Relaxed crystal structures

HfNbN2 (P4/mmm), relaxed in r2SCAN:
{"group": "P4/mmm", "cell": {"a": 3.156, "c": 4.484}, "sites": [["Hf", "1a", 0, 0, 0], ["Nb", "1d", 0.5, 0.5, 0.5], ["N", "1b", 0, 0, 0.5], ["N", "1c", 0.5, 0.5, 0]]}

ZrTaN2 (P4/mmm), relaxed in r2SCAN:
{"group": "P4/mmm", "cell": {"a": 3.171, "c": 4.486}, "sites": [["Zr", "1a", 0, 0, 0], ["Ta", "1d", 0.5, 0.5, 0.5], ["N", "1b", 0, 0, 0.5], ["N", "1c", 0.5, 0.5, 0]]}

ZrNbN2 (P4/mmm), relaxed in r2SCAN:
{"group": "P4/mmm", "cell": {"a": 3.178, "c": 4.506}, "sites": [["Zr", "1a", 0, 0, 0], ["Nb", "1d", 0.5, 0.5, 0.5], ["N", "1b", 0, 0, 0.5], ["N", "1c", 0.5, 0.5, 0]]}
